Relaxed structures: Al0.0625Ga0.9375As/GaAs0.75Sb0.25 on GaAs(001)

Each layer is strained to the substrate's lattice, and an alloy is one quasirandom cell.

A superlattice of the two layers (Al2As42Ga46Sb6), relaxed in r2SCAN:
96
Lattice="7.9917 0 0 0 7.9917 0 0 0 34.555" pbc="T T T"
Ga 7.989 3.991 0.626
Al 0.02 0.007 0.664
Ga 4.002 3.902 0.711
Ga 3.973 0.082 0.757
As 1.972 0.02 2.135
As 6.015 0.017 2.097
As 1.98 3.977 2.087
As 6.015 3.976 2.092
Ga 1.975 2.009 3.543
Ga 6.017 1.997 3.53
Ga 1.998 5.984 3.505
Ga 5.993 5.992 3.496
As 3.999 2.002 4.921
As 3.997 5.989 4.916
As 7.989 5.989 4.92
As 7.988 2.001 4.964
Ga 3.995 -0.001 6.333
Ga 3.997 3.996 6.336
Ga -0.001 7.981 6.347
Ga 7.989 4.005 6.352
As 2.001 3.998 7.754
As 5.988 3.999 7.754
As 2 7.988 7.756
As 5.99 7.988 7.756
Ga 1.997 1.999 9.166
Ga 5.992 2.001 9.164
Ga 1.999 5.99 9.17
Ga 5.991 5.989 9.167
As 3.997 2.001 10.582
As 7.988 1.999 10.583
As 3.997 5.989 10.581
As 7.989 5.991 10.582
Ga 0.001 3.996 12.003
Ga 3.994 3.998 12.002
Ga 4.003 7.988 11.985
Al 7.98 7.99 11.989
As 2.001 3.999 13.425
As 5.99 4 13.421
As 1.999 7.987 13.375
As 5.989 7.986 13.414
Ga 2.012 1.971 14.804
Ga 5.981 1.996 14.826
Ga 1.999 6.02 14.82
Ga 5.991 5.995 14.847
As 0.011 1.975 16.199
As 0.011 6.017 16.249
As 3.987 1.978 16.25
As 3.983 6.015 16.256
Ga 0.07 3.969 17.585
Ga 3.921 3.996 17.629
Ga 4.004 0.002 17.717
Ga 7.985 0.029 17.68
As 1.981 0.021 19.097
As 1.975 3.971 19.084
Sb 6.012 3.984 19.146
As 6.016 0.031 19.152
Ga 1.93 5.991 20.456
Ga 1.993 1.995 20.554
Ga 6.106 6.093 20.622
Ga 5.997 1.922 20.707
As 0.08 6.01 22.044
Sb 3.959 6.002 22.046
As 0.055 1.982 22.056
As 3.94 1.98 22.055
Ga 0.107 0 23.489
Ga 3.904 3.902 23.55
Ga 0.089 3.996 23.466
Ga 3.885 0.083 23.565
As 1.978 0.014 25.033
Sb 6.007 0.012 25.036
As 1.978 3.981 25.027
Sb 6.011 3.981 25.04
Ga 1.996 6.007 26.447
Ga 1.983 1.985 26.463
Ga 5.989 5.993 26.647
Ga 6.005 1.996 26.667
As 0.06 1.981 27.965
As 3.936 1.984 27.969
As 0.056 6.012 27.967
As 3.934 6.01 27.969
Ga 0.109 3.983 29.331
Ga 0.032 0.017 29.414
Ga 3.965 0 29.432
Ga 3.881 3.998 29.358
As 6.01 0.028 30.824
Sb 6.005 3.989 30.828
As 1.984 0.014 30.874
As 1.979 3.978 30.869
Ga 1.92 5.992 32.249
Ga 1.996 1.994 32.327
Ga 6.094 6.097 32.3
Ga 5.994 1.92 32.378
As 0.012 1.979 33.776
As 3.984 1.972 33.785
As 0.023 6.016 33.779
Sb 3.993 6.009 33.781
